Relaxed point defects in Ag5InGa24Se40 (P1)

Each is one defect in a periodic cell, named by the atoms that it adds and removes. Nearby atoms may have rearranged, and its site needn't be the most stable one. Unless it was free, the lattice is the bulk crystal's, which may come from another functional.

Ag in place of one Se atom (Ag11Ga48In2Se79, charge -2, atomic moments summing to 0.7 μB), relaxed in r2SCAN+rVV10:
140
Lattice="1.2173 11.1789 -0.0015 3.1764 -0.3556 11.8121 22.1906 -5.23 -11.8002" pbc="T T T"
Se 20.755 -0.776 -10.715
Ga 21.776 -2.328 -9.261
Ga 22.694 3.509 -9.322
Se 17.709 -0.429 -8.851
Se 18.343 5.093 -8.838
Se 19.988 -3.571 -8.183
Se 20.778 2.052 -8.23
Ga 16.144 1.077 -7.772
Ga 16.784 6.62 -7.761
Se 23.088 -0.94 -7.665
Ga 18.557 -1.954 -7.179
Ga 19.254 3.59 -7.161
Ga 22.474 5.858 -6.845
Se 14.587 -0.184 -6.48
Ga 21.559 0.551 -6.501
Se 15.193 5.392 -6.476
Se 16.706 -3.143 -6.085
Se 17.343 2.459 -6.104
In 24.614 3.254 -6.106
In 23.999 -2.597 -5.843
Ga 12.912 1.293 -5.673
Ga 13.524 6.88 -5.678
Se 20.471 4.841 -5.482
Se 19.775 -0.751 -5.408
Se 22.081 -3.949 -4.809
Se 11.144 -0.035 -4.756
Se 22.686 1.715 -4.766
Se 11.754 5.553 -4.761
Ga 18.3 0.953 -4.452
Ga 18.972 6.491 -4.507
Se 13.6 -2.873 -4.071
Se 14.215 2.718 -4.073
Se 16.48 -0.396 -3.468
Ag 9.619 1.703 -3.522
Se 17.105 5.192 -3.476
Ag 10.241 7.29 -3.516
Ga 23.717 0.245 -3.13
Ga 24.448 5.831 -3.113
Se 18.987 -3.306 -3.016
Ga 12.012 -1.346 -2.997
Se 19.588 2.295 -2.992
Ga 12.625 4.246 -3.002
Se 22.609 4.46 -2.475
Se 21.978 -1.197 -2.419
Ga 15.026 1.204 -2.374
Ga 15.644 6.784 -2.386
Se 7.642 0.475 -2.318
Se 8.267 6.062 -2.32
Se 24.505 -3.874 -1.763
Ga 17.504 -1.925 -1.783
Se 25.065 1.68 -1.825
Ga 18.106 3.69 -1.774
Se 11.062 2.99 -1.732
Se 11.661 8.589 -1.722
Se 13.166 0.043 -1.307
Se 13.774 5.635 -1.314
Ag 20.401 0.506 -1.237
Ag 21.044 6.125 -1.231
Ga 8.754 -1.109 -0.905
Ga 9.379 4.474 -0.91
Se 15.65 -3.171 -0.678
Se 16.254 2.426 -0.671
Ga 23.474 3.093 -0.683
Ga 22.904 -2.496 -0.608
Se 4.603 1.02 -0.47
Se 5.253 6.601 -0.496
Se 18.429 -0.685 -0.004
Ag 25.955 0.04 -0.037
Se 7.615 3.14 0.007
Se 19.066 4.918 -0.006
Ag 26.514 5.56 -0.004
Se 8.209 8.736 0.009
Ga 14.175 -1.481 0.319
Ga 14.775 4.114 0.318
Se 21.239 -3.784 0.549
Se 21.841 1.785 0.514
Se 10.054 0.314 0.707
Ga 3.034 2.434 0.696
Se 10.666 5.903 0.705
Ga 3.634 7.961 0.666
Se 24.439 4.428 1.033
Ag 5.522 -0.681 1.263
Se 12.945 2.793 1.309
Ag 6.132 4.888 1.264
Se 13.555 8.385 1.308
Ga 19.624 -2.275 1.376
Ga 20.242 3.303 1.363
Se 15.443 -0.118 1.782
Ga 8.459 1.844 1.781
Se 16.047 5.479 1.775
Se 1.902 6.826 1.826
Ga 9.066 7.437 1.776
Se 1.23 1.28 1.865
Se 17.845 -3.597 2.31
Se 18.43 2.019 2.286
Ga 10.873 -1.19 2.404
Se 4.111 3.732 2.431
Ga 11.479 4.397 2.402
Se 4.718 9.3 2.422
Ga 13.947 1.265 3.005
Ga 14.553 6.856 3.004
Se 6.895 0.615 3.088
Se 7.5 6.226 3.074
Se 9.624 3.237 3.463
Ag 16.953 3.749 3.549
Se 10.235 8.829 3.46
Ag 16.359 -1.857 3.551
Ag 2.27 10.22 3.587
Ga 5.246 2.187 3.804
Ga 5.805 7.725 3.864
Se 12.11 0.028 4.107
Se 12.711 5.621 4.106
Se 14.947 2.527 4.739
Se 15.559 8.117 4.737
Se 3.443 0.837 4.84
Se 4.087 6.352 4.819
Ga 10.624 1.72 5.106
Ga 11.224 7.312 5.107
Se 6.535 3.494 5.5
Se 7.097 9.127 5.494
Se 8.817 0.378 6.065
Se 9.401 5.994 6.074
Se 11.93 3.096 6.517
Se 12.543 8.672 6.52
Ga 4.995 5.072 6.57
Ga 4.335 -0.523 6.66
Ga 7.349 1.966 7.205
Ga 7.919 7.589 7.204
Se 3.25 3.879 7.745
Ga 9.807 -1.153 7.762
Ga 10.409 4.451 7.759
Se 3.941 9.448 7.883
Se 5.516 0.822 8.296
Se 6.114 6.374 8.291
Se 8.635 3.194 8.852
Se 9.223 8.795 8.853
Ga 6.464 -0.765 9.987
Ga 7.1 4.811 9.986
Se 5.313 3.452 10.724
Se 5.929 9.035 10.744

Ag in place of one Ga atom (Ag11Ga47In2Se80, charge -2), relaxed in r2SCAN+rVV10:
140
Lattice="1.2173 11.1789 -0.0015 3.1764 -0.3556 11.8121 22.1906 -5.23 -11.8002" pbc="T T T"
Ag 22.803 0.372 -11.73
Se 21.391 4.841 -10.736
Se 20.8 -0.856 -10.646
Ga 21.991 -2.384 -9.27
Ga 22.41 3.259 -9.299
Se 18.324 5.126 -8.853
Se 17.755 -0.503 -8.808
Se 20.6 2.017 -8.307
Se 20.063 -3.626 -8.185
Se 23.265 -1.008 -7.772
Ga 16.19 1.039 -7.758
Ga 16.745 6.609 -7.771
Se 23.708 4.652 -7.652
Ga 19.222 3.575 -7.219
Ga 18.589 -1.996 -7.084
Se 14.601 -0.203 -6.48
Ag 21.526 0.412 -6.502
Se 15.17 5.369 -6.486
Ga 22.162 6.086 -6.483
Se 16.678 -3.19 -6.089
Se 17.333 2.444 -6.095
In 24.045 -2.577 -5.951
In 24.613 2.962 -5.846
Ga 12.932 1.282 -5.682
Ga 13.521 6.873 -5.682
Se 20.389 4.796 -5.387
Se 19.672 -0.904 -5.272
Se 11.156 -0.037 -4.764
Se 11.75 5.553 -4.761
Se 22.072 -3.838 -4.749
Se 22.725 1.781 -4.658
Ga 18.279 0.862 -4.487
Ga 18.887 6.501 -4.447
Se 13.605 -2.883 -4.074
Se 14.221 2.707 -4.069
Ag 9.636 1.711 -3.539
Se 17.067 5.16 -3.458
Ag 10.231 7.302 -3.536
Se 16.428 -0.416 -3.431
Ga 23.806 0.332 -3.088
Ga 24.397 5.861 -3.081
Ga 12.021 -1.35 -3.005
Se 19.552 2.259 -3.032
Ga 12.636 4.245 -3.011
Se 18.935 -3.383 -2.924
Se 22.058 -1.131 -2.398
Ga 15.005 1.197 -2.351
Se 22.627 4.481 -2.375
Ga 15.637 6.786 -2.373
Se 7.659 0.478 -2.342
Se 8.258 6.071 -2.332
Se 24.524 -3.849 -1.821
Ga 17.486 -1.913 -1.758
Ga 18.103 3.641 -1.77
Se 25.172 1.7 -1.719
Se 11.071 2.994 -1.743
Se 11.673 8.575 -1.742
Se 13.137 0.042 -1.295
Ag 20.4 0.522 -1.263
Se 13.77 5.634 -1.309
Ag 21.024 6.104 -1.131
Ga 8.777 -1.111 -0.936
Ga 9.389 4.48 -0.938
Se 15.635 -3.174 -0.657
Se 16.245 2.409 -0.652
Ga 22.945 -2.47 -0.602
Ga 23.554 3.109 -0.614
Se 4.626 1.043 -0.532
Se 5.198 6.648 -0.507
Se 18.463 -0.69 0.006
Se 7.63 3.142 -0.033
Se 19.032 4.878 0.011
Se 8.23 8.74 -0.025
Ga 14.162 -1.479 0.322
Ga 14.782 4.115 0.32
Se 21.86 1.801 0.476
Se 21.287 -3.775 0.559
Se 10.064 0.314 0.688
Ga 3.036 2.436 0.65
Se 10.671 5.909 0.687
Ga 3.607 8.061 0.66
Ag 5.547 -0.659 1.208
Ag 6.183 4.936 1.187
Se 12.95 2.795 1.306
Se 13.553 8.377 1.309
Ga 19.652 -2.285 1.392
Ga 20.259 3.29 1.364
Ga 8.471 1.854 1.749
Se 15.441 -0.121 1.781
Se 1.352 1.181 1.799
Se 16.051 5.471 1.786
Ga 9.075 7.447 1.751
Se 1.919 6.907 1.907
Se 17.844 -3.592 2.292
Se 18.472 1.973 2.291
Se 4.184 3.749 2.344
Ga 10.876 -1.187 2.391
Ga 11.487 4.405 2.387
Se 4.742 9.371 2.373
Ga 13.952 1.266 3.003
Ga 14.559 6.856 3.007
Se 6.916 0.624 3.054
Se 7.506 6.233 3.054
Se 9.628 3.248 3.439
Se 10.235 8.835 3.442
Ag 16.366 -1.857 3.548
Ag 16.966 3.701 3.525
Ga 5.256 2.196 3.744
Ga 5.847 7.809 3.747
Se 12.104 0.036 4.099
Se 12.713 5.621 4.101
Se 14.954 2.519 4.74
Se 4.061 6.459 4.75
Se 15.564 8.118 4.736
Se 3.479 0.837 4.758
Ga 10.62 1.734 5.089
Ga 11.229 7.32 5.089
Se 6.519 3.542 5.442
Se 7.127 9.129 5.454
Se 8.801 0.414 6.056
Se 9.41 5.997 6.051
Ga 4.384 -0.479 6.548
Se 11.929 3.1 6.505
Ga 4.966 5.1 6.525
Se 12.543 8.689 6.497
Ga 7.329 2.02 7.174
Ga 7.933 7.594 7.174
Ga 9.807 -1.135 7.739
Se 3.258 3.904 7.709
Ga 10.411 4.459 7.744
Se 3.878 9.512 7.719
Se 5.505 0.83 8.249
Se 6.096 6.407 8.233
Se 8.614 3.227 8.833
Se 9.234 8.801 8.823
Ga 6.484 -0.749 9.951
Ga 7.07 4.852 9.961
Se 5.929 9.045 10.645
Se 5.306 3.48 10.704
Ag 3.179 -0.336 11.718

Ag in place of one Ga atom (Ag11Ga47In2Se80, charge -1, atomic moments summing to 0.7 μB), relaxed in r2SCAN+rVV10:
140
Lattice="1.2173 11.1789 -0.0015 3.1764 -0.3556 11.8121 22.1906 -5.23 -11.8002" pbc="T T T"
Ag 22.811 0.377 -11.724
Se 20.8 -0.862 -10.655
Se 21.389 4.854 -10.744
Ga 22.422 3.28 -9.308
Ga 21.979 -2.373 -9.247
Se 18.325 5.131 -8.851
Se 17.761 -0.509 -8.811
Se 20.618 2.036 -8.28
Se 20.053 -3.619 -8.185
Ga 16.177 1.023 -7.756
Ga 16.734 6.613 -7.767
Se 23.269 -0.994 -7.741
Se 23.709 4.67 -7.663
Ga 19.196 3.585 -7.211
Ga 18.578 -1.994 -7.075
Se 14.595 -0.211 -6.478
Ag 21.54 0.436 -6.476
Se 15.17 5.369 -6.486
Ga 22.149 6.086 -6.489
Se 16.678 -3.189 -6.082
Se 17.331 2.435 -6.095
In 24.062 -2.599 -5.951
In 24.65 2.972 -5.891
Ga 12.926 1.284 -5.678
Ga 13.515 6.874 -5.678
Se 20.381 4.803 -5.39
Se 19.68 -0.894 -5.269
Se 22.066 -3.838 -4.752
Se 11.153 -0.039 -4.766
Se 11.748 5.549 -4.765
Se 22.723 1.849 -4.647
Ga 18.271 0.861 -4.473
Ga 18.869 6.498 -4.432
Se 13.604 -2.881 -4.077
Se 14.221 2.707 -4.069
Ag 9.635 1.707 -3.537
Se 17.051 5.157 -3.457
Ag 10.232 7.298 -3.536
Se 16.424 -0.419 -3.432
Ga 23.807 0.329 -3.098
Ga 24.397 5.845 -3.122
Ga 12.014 -1.351 -3.006
Se 19.546 2.262 -3.019
Ga 12.629 4.242 -3.012
Se 18.935 -3.382 -2.925
Se 22.05 -1.112 -2.394
Se 22.621 4.459 -2.371
Ga 15.621 6.792 -2.371
Se 7.656 0.478 -2.34
Ga 14.997 1.198 -2.35
Se 8.256 6.072 -2.331
Se 24.524 -3.883 -1.836
Ga 17.467 -1.919 -1.758
Ga 18.077 3.642 -1.77
Se 25.18 1.693 -1.728
Se 11.069 2.99 -1.741
Se 11.669 8.573 -1.74
Se 13.135 0.041 -1.296
Se 13.765 5.631 -1.31
Ag 20.404 0.542 -1.241
Ag 21.029 6.1 -1.137
Ga 8.776 -1.111 -0.933
Ga 9.39 4.481 -0.937
Se 15.631 -3.177 -0.654
Ga 22.968 -2.474 -0.633
Se 16.239 2.41 -0.648
Ga 23.574 3.086 -0.604
Se 4.625 1.037 -0.525
Se 5.193 6.64 -0.513
Se 18.475 -0.699 -0.002
Se 7.63 3.141 -0.031
Se 19.049 4.866 0.005
Se 8.227 8.737 -0.021
Ga 14.154 -1.478 0.325
Ga 14.769 4.116 0.326
Se 21.309 -3.772 0.531
Se 21.883 1.794 0.511
Ga 3.045 2.441 0.642
Ga 3.62 8.062 0.65
Se 10.066 0.314 0.686
Se 10.672 5.907 0.688
Ag 5.55 -0.666 1.217
Ag 6.183 4.932 1.187
Se 12.943 2.789 1.304
Se 13.549 8.374 1.306
Ga 19.65 -2.29 1.391
Ga 20.253 3.288 1.384
Ga 8.477 1.853 1.747
Se 15.441 -0.122 1.777
Se 1.354 1.206 1.83
Se 16.051 5.47 1.782
Ga 9.08 7.445 1.751
Se 1.913 6.918 1.905
Se 17.848 -3.597 2.284
Se 18.473 1.965 2.292
Se 4.176 3.749 2.345
Ga 10.875 -1.188 2.39
Ga 11.486 4.404 2.387
Se 4.731 9.369 2.375
Ga 13.949 1.264 3.001
Ga 14.556 6.854 3.004
Se 6.915 0.625 3.057
Se 7.501 6.231 3.053
Se 9.627 3.246 3.44
Se 10.234 8.833 3.444
Ag 16.361 -1.86 3.541
Ag 16.964 3.703 3.521
Ga 5.264 2.2 3.74
Ga 5.852 7.809 3.741
Se 12.104 0.033 4.098
Se 12.714 5.619 4.101
Se 14.959 2.518 4.736
Se 4.058 6.444 4.74
Se 15.567 8.115 4.732
Se 3.482 0.83 4.757
Ga 10.623 1.733 5.086
Ga 11.232 7.318 5.087
Se 6.52 3.545 5.442
Se 7.129 9.126 5.45
Se 9.41 5.99 6.047
Se 8.801 0.409 6.051
Ga 4.401 -0.481 6.545
Se 11.932 3.097 6.505
Ga 4.981 5.103 6.526
Se 12.547 8.685 6.496
Ga 7.339 2.015 7.168
Ga 7.944 7.587 7.167
Ga 9.817 -1.134 7.735
Se 3.247 3.92 7.702
Ga 10.419 4.459 7.743
Se 3.878 9.504 7.707
Se 5.508 0.829 8.248
Se 6.098 6.412 8.235
Se 8.612 3.226 8.83
Se 9.236 8.798 8.818
Ga 6.497 -0.753 9.938
Ga 7.07 4.841 9.95
Se 5.293 3.477 10.702
Se 5.923 9.069 10.661
Ag 3.197 -0.309 11.757

Ag in place of one In atom (Ag11Ga48InSe80, charge -2), relaxed in r2SCAN+rVV10:
140
Lattice="1.2173 11.1789 -0.0015 3.1764 -0.3556 11.8121 22.1906 -5.23 -11.8002" pbc="T T T"
Se 20.766 -0.819 -10.697
Se 21.361 4.766 -10.718
Ga 21.897 -2.361 -9.319
Ga 22.548 3.306 -9.28
Se 17.746 -0.496 -8.822
Se 18.364 5.081 -8.813
Se 20.041 -3.634 -8.206
Se 20.68 1.944 -8.206
Ga 16.784 6.604 -7.752
Se 23.105 -0.945 -7.674
Ga 16.173 1.023 -7.749
Se 23.741 4.649 -7.678
Ga 18.598 -2.012 -7.145
Ga 19.236 3.563 -7.139
Se 14.592 -0.21 -6.469
Ga 21.6 0.517 -6.45
Se 15.199 5.374 -6.473
Ga 22.238 6.043 -6.549
Se 16.714 -3.157 -6.074
Se 17.336 2.434 -6.072
In 24.065 -2.62 -5.901
Ga 12.921 1.286 -5.678
Ga 13.531 6.873 -5.679
Se 19.787 -0.799 -5.382
Se 20.422 4.811 -5.381
Se 22.079 -3.883 -4.761
Se 11.153 -0.035 -4.762
Se 22.633 1.757 -4.751
Se 11.76 5.554 -4.764
Ga 18.313 0.916 -4.433
Ga 18.915 6.503 -4.442
Se 13.615 -2.879 -4.075
Se 14.222 2.71 -4.072
Ag 9.623 1.715 -3.541
Ag 10.235 7.305 -3.538
Se 16.486 -0.411 -3.446
Se 17.091 5.175 -3.447
Ga 23.696 0.276 -3.166
Ga 24.474 5.773 -3.125
Se 18.978 -3.327 -2.976
Ga 12.019 -1.348 -3.007
Se 19.59 2.28 -2.978
Ga 12.625 4.241 -3.007
Se 21.982 -1.182 -2.395
Ga 15.025 1.2 -2.368
Se 22.629 4.447 -2.411
Ga 15.633 6.789 -2.372
Se 7.656 0.48 -2.34
Se 8.267 6.071 -2.338
Se 24.512 -3.889 -1.796
Ga 17.503 -1.928 -1.751
Se 25.081 1.662 -1.823
Se 11.067 2.987 -1.741
Ga 18.108 3.66 -1.745
Se 11.678 8.581 -1.74
Se 13.166 0.041 -1.309
Se 13.775 5.63 -1.311
Ag 20.418 0.518 -1.207
Ag 21.046 6.105 -1.195
Ga 8.773 -1.107 -0.932
Ga 9.381 4.481 -0.932
Se 15.647 -3.176 -0.661
Se 16.25 2.414 -0.656
Ga 22.935 -2.507 -0.629
Ga 23.543 3.083 -0.644
Se 4.6 1.043 -0.523
Se 5.211 6.639 -0.511
Ag 25.353 -5.561 0.008
Se 18.452 -0.696 0.021
Ag 25.961 0.043 0.001
Se 7.617 3.153 -0.023
Se 19.069 4.895 0.021
Se 8.231 8.742 -0.028
Ga 14.169 -1.479 0.326
Ga 14.772 4.112 0.328
Se 21.883 1.784 0.534
Se 21.276 -3.798 0.554
Ga 3.029 2.473 0.634
Se 10.061 0.321 0.692
Se 10.674 5.91 0.684
Ga 3.641 8.068 0.664
Ag 5.532 -0.667 1.207
Ag 6.152 4.934 1.219
Se 12.946 2.793 1.31
Se 13.558 8.384 1.306
Ga 19.649 -2.304 1.377
Ga 20.269 3.283 1.372
Se 15.444 -0.12 1.786
Ga 8.456 1.859 1.755
Se 16.05 5.473 1.783
Se 1.923 6.871 1.849
Ga 9.064 7.446 1.752
Se 1.334 1.268 1.852
Se 17.862 -3.61 2.316
Se 18.476 1.986 2.313
Ga 10.868 -1.183 2.393
Se 4.128 3.763 2.367
Ga 11.473 4.409 2.39
Se 4.759 9.343 2.39
Se 6.891 0.637 3.049
Ga 13.943 1.263 3.007
Ga 14.548 6.854 3.007
Se 7.522 6.224 3.053
Se 9.626 3.244 3.446
Se 10.232 8.842 3.441
Ag 16.363 -1.866 3.545
Ag 16.968 3.726 3.538
Ga 5.246 2.224 3.762
Ga 5.806 7.744 3.791
Se 12.104 0.035 4.102
Se 12.708 5.626 4.101
Se 14.96 2.523 4.736
Se 4.06 6.409 4.731
Se 15.569 8.109 4.737
Se 3.466 0.847 4.76
Ga 10.614 1.733 5.101
Ga 11.215 7.326 5.095
Se 7.102 9.139 5.447
Se 6.522 3.536 5.458
Ag 2.496 8.181 5.897
Se 8.798 0.408 6.053
Se 9.398 6.011 6.058
Se 11.926 3.109 6.506
Ga 4.959 5.138 6.486
Se 12.533 8.691 6.504
Ga 4.327 -0.513 6.59
Ga 7.321 2.013 7.178
Ga 7.901 7.62 7.168
Ga 9.787 -1.134 7.746
Se 3.237 3.923 7.701
Ga 10.397 4.466 7.744
Se 3.885 9.463 7.732
Se 5.501 0.834 8.245
Se 6.088 6.411 8.236
Se 8.615 3.224 8.835
Se 9.212 8.808 8.829
Ga 6.449 -0.739 9.949
Ga 7.073 4.865 9.943
Se 5.3 3.489 10.672
Se 5.906 9.058 10.689

Ga in place of one Se atom (Ag10Ga49In2Se79, charge +1), relaxed in r2SCAN+rVV10:
140
Lattice="1.2173 11.1789 -0.0015 3.1764 -0.3556 11.8121 22.1906 -5.23 -11.8002" pbc="T T T"
Se 20.802 -0.831 -10.676
Se 21.422 4.769 -10.681
Ga 21.929 -2.374 -9.3
Ga 22.544 3.215 -9.311
Se 17.756 -0.505 -8.819
Se 18.364 5.087 -8.822
Se 20.075 -3.652 -8.203
Se 20.684 1.945 -8.208
Ga 16.153 1.011 -7.754
Ga 16.761 6.603 -7.754
Se 23.145 -0.95 -7.645
Se 23.741 4.645 -7.647
Ga 18.59 -2.016 -7.141
Ga 19.193 3.575 -7.142
Se 14.582 -0.221 -6.477
Ga 21.565 0.485 -6.488
Se 15.195 5.369 -6.471
Ga 22.159 6.06 -6.48
Se 16.725 -3.166 -6.077
Se 17.331 2.421 -6.076
In 24.681 2.976 -5.864
In 24.035 -2.604 -5.821
Ga 12.914 1.293 -5.701
Ga 13.512 6.868 -5.694
Se 19.808 -0.794 -5.368
Se 20.405 4.785 -5.359
Se 11.154 -0.063 -4.806
Se 11.737 5.533 -4.804
Se 22.045 -3.876 -4.713
Se 22.681 1.728 -4.733
Ga 18.281 0.92 -4.411
Ga 18.885 6.508 -4.411
Se 13.604 -2.887 -4.09
Se 14.176 2.718 -4.065
Ag 9.747 1.824 -3.706
Ag 10.292 7.332 -3.611
Se 16.465 -0.417 -3.451
Se 17.076 5.166 -3.447
Se 18.965 -3.308 -2.977
Ga 12.033 -1.333 -3.02
Ga 23.778 0.253 -3.036
Se 19.577 2.275 -2.97
Ga 12.567 4.255 -3.004
Ga 24.377 5.824 -3.033
Se 8.218 6.184 -2.504
Se 22.01 -1.156 -2.379
Ga 15.003 1.212 -2.373
Se 22.605 4.424 -2.373
Ga 15.603 6.787 -2.374
Se 7.86 0.561 -2.286
Se 24.519 -3.891 -1.781
Se 25.134 1.71 -1.773
Se 11.693 8.553 -1.772
Ga 17.469 -1.922 -1.738
Se 10.971 3.013 -1.739
Ga 18.08 3.663 -1.732
Se 13.143 0.053 -1.31
Se 13.74 5.63 -1.313
Ag 20.409 0.538 -1.184
Ga 9.029 4.367 -1.194
Ag 21.009 6.133 -1.193
Ga 8.883 -1.139 -0.848
Se 15.627 -3.18 -0.663
Se 16.238 2.406 -0.654
Ga 22.922 -2.509 -0.591
Ga 23.532 3.086 -0.586
Se 5.285 6.653 -0.569
Ga 7.347 2.534 -0.498
Se 4.768 1.114 -0.41
Se 18.463 -0.701 0.022
Ag 0.016 0.036 0.012
Se 19.074 4.887 0.025
Ag 0.61 5.612 0.001
Se 8.238 8.784 -0.034
Ga 14.149 -1.476 0.32
Ga 14.75 4.112 0.319
Se 10.425 5.751 0.549
Se 21.281 -3.811 0.561
Se 21.898 1.778 0.567
Se 10.067 0.314 0.728
Ga 3.08 2.504 0.687
Ga 3.712 8.062 0.666
Ag 6.141 4.976 1.161
Ag 5.618 -0.673 1.322
Se 12.915 2.794 1.281
Se 13.543 8.36 1.283
Ga 19.635 -2.311 1.39
Ga 20.248 3.276 1.39
Ga 8.147 1.602 1.676
Ga 9.099 7.429 1.703
Se 15.43 -0.122 1.777
Se 16.047 5.458 1.768
Se 1.991 6.847 1.844
Se 1.398 1.267 1.878
Se 17.851 -3.613 2.312
Se 18.465 1.969 2.304
Ga 11.35 4.372 2.3
Ga 10.913 -1.201 2.394
Se 4.295 3.714 2.39
Se 4.758 9.365 2.416
Ga 13.94 1.286 2.979
Se 7.502 6.22 3.016
Ga 14.537 6.829 2.979
Se 6.862 0.46 3.332
Se 9.479 3.166 3.291
Se 10.235 8.834 3.4
Ag 16.331 -1.871 3.54
Ag 16.971 3.725 3.531
Ga 5.877 7.796 3.776
Ga 5.268 2.127 3.856
Se 12.619 5.63 4.008
Se 12.106 0.046 4.097
Se 14.953 2.532 4.718
Se 15.53 8.091 4.719
Se 3.419 0.847 4.84
Se 4.068 6.435 4.779
Ga 10.564 1.758 4.953
Ga 11.237 7.367 5.071
Se 6.52 3.557 5.484
Se 7.121 9.126 5.504
Se 9.362 6.052 5.975
Se 8.806 0.429 6.082
Se 11.871 3.125 6.383
Se 12.538 8.767 6.512
Ga 4.385 -0.493 6.61
Ga 4.992 5.117 6.579
Ga 7.346 2.02 7.187
Ga 7.973 7.614 7.211
Ga 10.402 4.528 7.611
Ga 9.823 -1.027 7.764
Se 3.266 3.912 7.764
Se 3.87 9.478 7.773
Se 5.53 0.847 8.302
Se 6.112 6.445 8.281
Se 8.652 3.267 8.809
Se 9.31 8.843 8.865
Ga 6.625 -0.685 9.939
Ga 7.104 4.862 9.94
Se 5.354 3.48 10.717
Se 6.054 9.161 10.73

Ga in place of one Se atom (Ag10Ga49In2Se79, charge +3), loosely relaxed in r2SCAN+rVV10:
140
Lattice="1.2173 11.1789 -0.0015 3.1764 -0.3556 11.8121 22.1906 -5.23 -11.8002" pbc="T T T"
Se 20.806 -0.831 -10.66
Se 21.445 4.772 -10.653
Ga 22.525 3.206 -9.268
Ga 21.889 -2.362 -9.241
Se 17.752 -0.497 -8.796
Se 18.358 5.096 -8.791
Se 20.058 -3.658 -8.17
Se 20.669 1.942 -8.174
Ga 16.151 1.028 -7.742
Ga 16.748 6.613 -7.735
Se 23.14 -0.953 -7.617
Se 23.753 4.639 -7.634
Ga 18.572 -2.007 -7.109
Ga 19.179 3.582 -7.11
Se 14.566 -0.194 -6.456
Ga 21.552 0.486 -6.452
Se 15.163 5.379 -6.456
Ga 22.162 6.05 -6.456
Se 16.709 -3.162 -6.05
Se 17.315 2.427 -6.048
In 24.667 2.935 -5.875
In 24.033 -2.613 -5.812
Ga 12.897 1.318 -5.708
Ga 13.487 6.886 -5.701
Se 19.804 -0.799 -5.335
Se 20.406 4.786 -5.333
Se 11.116 -0.019 -4.798
Se 11.692 5.566 -4.764
Se 22.072 -3.894 -4.693
Se 22.688 1.715 -4.702
Ga 18.283 0.927 -4.393
Ga 18.888 6.515 -4.395
Se 13.564 -2.868 -4.088
Se 14.128 2.739 -4.041
Ag 9.773 1.86 -3.654
Ag 10.223 7.323 -3.546
Se 16.46 -0.408 -3.439
Se 17.072 5.17 -3.442
Se 18.97 -3.308 -2.955
Ga 12.027 -1.293 -3.027
Ga 23.776 0.246 -2.992
Se 19.591 2.272 -2.953
Ga 12.572 4.298 -2.978
Ga 24.401 5.804 -3.016
Se 7.75 0.581 -2.399
Ga 15.018 1.232 -2.37
Se 22.629 4.413 -2.352
Se 8.154 6.149 -2.388
Ga 15.612 6.806 -2.389
Se 22.025 -1.182 -2.347
Se 25.154 1.708 -1.758
Se 11.616 8.664 -1.768
Se 24.549 -3.935 -1.739
Ga 17.486 -1.905 -1.725
Se 10.919 3.052 -1.671
Ga 18.11 3.683 -1.728
Se 13.13 0.09 -1.32
Se 13.739 5.664 -1.301
Ag 20.431 0.534 -1.166
Ag 21.037 6.131 -1.18
Ga 6.445 2.241 -1.058
Ga 9.355 4.683 -0.968
Ga 8.806 -1.047 -0.833
Se 15.613 -3.159 -0.668
Se 16.25 2.43 -0.653
Ga 22.935 -2.537 -0.558
Ga 23.548 3.086 -0.554
Se 4.504 0.914 -0.334
Se 5.312 6.386 -0.331
Se 8.218 8.781 -0.065
Se 18.472 -0.69 0.041
Se 19.084 4.906 0.037
Ag 0.618 5.6 0.015
Ag 0.076 0.014 0.072
Ga 14.145 -1.447 0.289
Ga 14.787 4.143 0.306
Se 21.287 -3.821 0.595
Se 21.906 1.785 0.591
Se 9.985 0.499 0.658
Ga 3.01 2.644 0.749
Ag 6.902 4.134 0.663
Se 10.67 5.972 0.659
Ga 3.726 7.944 0.752
Se 12.941 2.816 1.273
Se 13.493 8.442 1.262
Ga 19.642 -2.306 1.407
Ag 5.627 -0.771 1.397
Ga 20.255 3.292 1.404
Ga 8.309 2.052 1.665
Ga 9.083 7.491 1.729
Se 15.441 -0.124 1.764
Se 16.049 5.516 1.762
Se 1.421 1.325 1.929
Se 1.961 6.8 1.91
Se 4.578 3.828 2.168
Se 17.849 -3.606 2.322
Ga 10.835 -1.104 2.338
Se 18.462 1.988 2.315
Ga 11.519 4.437 2.356
Se 4.773 9.285 2.466
Se 7.469 6.069 2.769
Ga 13.979 1.298 2.963
Ga 14.563 6.928 2.956
Se 6.942 0.704 3.074
Se 9.597 3.331 3.375
Se 10.189 8.889 3.417
Ag 16.355 -1.855 3.545
Ag 16.967 3.76 3.511
Ga 5.869 7.625 3.726
Ga 5.262 2.234 3.804
Se 12.085 0.06 4.049
Se 12.708 5.69 4.063
Se 14.939 2.563 4.708
Se 15.526 8.148 4.733
Se 3.458 0.886 4.752
Se 4.061 6.346 4.794
Ga 10.601 1.745 4.966
Ga 11.243 7.382 5.041
Se 7.136 9.038 5.405
Se 6.537 3.558 5.517
Se 8.77 0.413 5.997
Se 9.399 6.01 5.969
Se 11.931 3.115 6.382
Ga 4.365 -0.556 6.482
Se 12.531 8.745 6.527
Ga 4.973 5.081 6.631
Ga 7.29 1.928 7.149
Ga 7.954 7.56 7.157
Ga 10.481 4.498 7.62
Ga 9.722 -1.095 7.675
Se 3.893 9.456 7.722
Se 3.263 3.874 7.8
Se 5.488 0.752 8.245
Se 6.127 6.43 8.31
Se 8.608 3.256 8.783
Se 9.27 8.763 8.842
Ga 6.48 -0.843 9.856
Ga 7.038 4.892 10.031
Se 5.306 3.434 10.661
Se 6.007 9.001 10.796
